Relaxed crystal structures

Cs3AuO (P63/mmc), relaxed in r2SCAN+rVV10:
{"group": "P6_3/mmc", "cell": {"a": 7.7, "c": 6.928}, "sites": [["Cs", "6h", 0.1624, 0.3248, 0.25], ["Au", "2d", "1/3", "2/3", 0.75], ["O", "2a", 0, 0, 0]]}

Cs3Au2Br (P4/mmm), relaxed in r2SCAN+rVV10:
{"group": "P4/mmm", "cell": {"a": 4.213, "c": 12.693}, "sites": [["Br", "1a", 0, 0, 0], ["Au", "2g", 0, 0, 0.3374], ["Cs", "2h", 0.5, 0.5, 0.1675], ["Cs", "1d", 0.5, 0.5, 0.5]]}

Rb3Au2Br (I4/mmm), relaxed in r2SCAN+rVV10:
{"group": "I4/mmm", "cell": {"a": 4.841, "c": 20.561}, "sites": [["Br", "2a", 0, 0, 0], ["Rb", "2b", 0, 0, 0.5], ["Rb", "4e", 0, 0, 0.1655], ["Au", "4e", 0, 0, 0.3321]]}

Rb3Au2Br (Cmmm), relaxed in r2SCAN:
{"group": "Cmmm", "cell": {"a": 4.869, "b": 19.909, "c": 4.835}, "sites": [["Rb", "2a", 0, 0, 0], ["Br", "2c", 0.5, 0, 0.5], ["Au", "4i", 0, 0.2055, 0], ["Rb", "4j", 0, 0.3319, 0.5]]}

Rb3Au2Cl (Cmcm), relaxed in r2SCAN+rVV10:
{"group": "Cmcm", "cell": {"a": 4.238, "b": 12.274, "c": 15.827}, "sites": [["Rb", "4c", 0, 0.0947, 0.25], ["Rb", "8f", 0, 0.144, 0.5932], ["Cl", "4c", 0, 0.3646, 0.25], ["Au", "8f", 0, 0.421, 0.5689]]}

Cs3Au2Cl (Cmcm), relaxed in r2SCAN+rVV10:
{"group": "Cmcm", "cell": {"a": 4.409, "b": 12.751, "c": 16.547}, "sites": [["Cs", "4c", 0, 0.0895, 0.25], ["Cs", "8f", 0, 0.1475, 0.5904], ["Cl", "4c", 0, 0.3618, 0.25], ["Au", "8f", 0, 0.4268, 0.5685]]}

Cs3Au2Br (Cmcm), relaxed in r2SCAN+rVV10:
{"group": "Cmcm", "cell": {"a": 4.534, "b": 12.918, "c": 16.643}, "sites": [["Cs", "4c", 0, 0.0869, 0.25], ["Cs", "8f", 0, 0.147, 0.584], ["Br", "4c", 0, 0.361, 0.25], ["Au", "8f", 0, 0.4283, 0.5691]]}

CsRb2Au2Br (Cmcm), relaxed in r2SCAN+rVV10:
{"group": "Cmcm", "cell": {"a": 4.423, "b": 12.712, "c": 16.072}, "sites": [["Cs", "4c", 0, 0.0949, 0.25], ["Rb", "8f", 0, 0.1423, 0.5868], ["Br", "4c", 0, 0.3684, 0.25], ["Au", "8f", 0, 0.4208, 0.5656]]}

Rb3Au2Cl (P-3m1), relaxed in r2SCAN:
{"group": "P-3m1", "cell": {"a": 5.725, "c": 7.032}, "sites": [["Rb", "1a", 0, 0, 0], ["Rb", "2d", "1/3", "2/3", 0.3521], ["Au", "2d", "1/3", "2/3", 0.8609], ["Cl", "1b", 0, 0, 0.5]]}

Cs3Au2Cl (P-3m1), relaxed in r2SCAN:
{"group": "P-3m1", "cell": {"a": 5.987, "c": 7.336}, "sites": [["Cs", "1a", 0, 0, 0], ["Cs", "2d", "1/3", "2/3", 0.3466], ["Au", "2d", "1/3", "2/3", 0.8523], ["Cl", "1b", 0, 0, 0.5]]}

Rb2KAu2Cl (P-3m1), relaxed in r2SCAN:
{"group": "P-3m1", "cell": {"a": 5.602, "c": 7.035}, "sites": [["K", "1a", 0, 0, 0], ["Rb", "2d", "1/3", "2/3", 0.3555], ["Au", "2d", "1/3", "2/3", 0.8745], ["Cl", "1b", 0, 0, 0.5]]}

Cs3Au2I (Cmmm), relaxed in r2SCAN+rVV10:
{"group": "Cmmm", "cell": {"a": 6.133, "b": 18.276, "c": 4.339}, "sites": [["Cs", "2a", 0, 0, 0], ["Cs", "4i", 0, 0.3269, 0], ["Au", "4j", 0, 0.1674, 0.5], ["I", "2c", 0.5, 0, 0.5]]}

Cs3Au2I (Cmmm), relaxed in r2SCAN:
{"group": "Cmmm", "cell": {"a": 6.252, "b": 18.613, "c": 4.418}, "sites": [["Cs", "2a", 0, 0, 0], ["Cs", "4i", 0, 0.3273, 0], ["Au", "4j", 0, 0.1682, 0.5], ["I", "2c", 0.5, 0, 0.5]]}
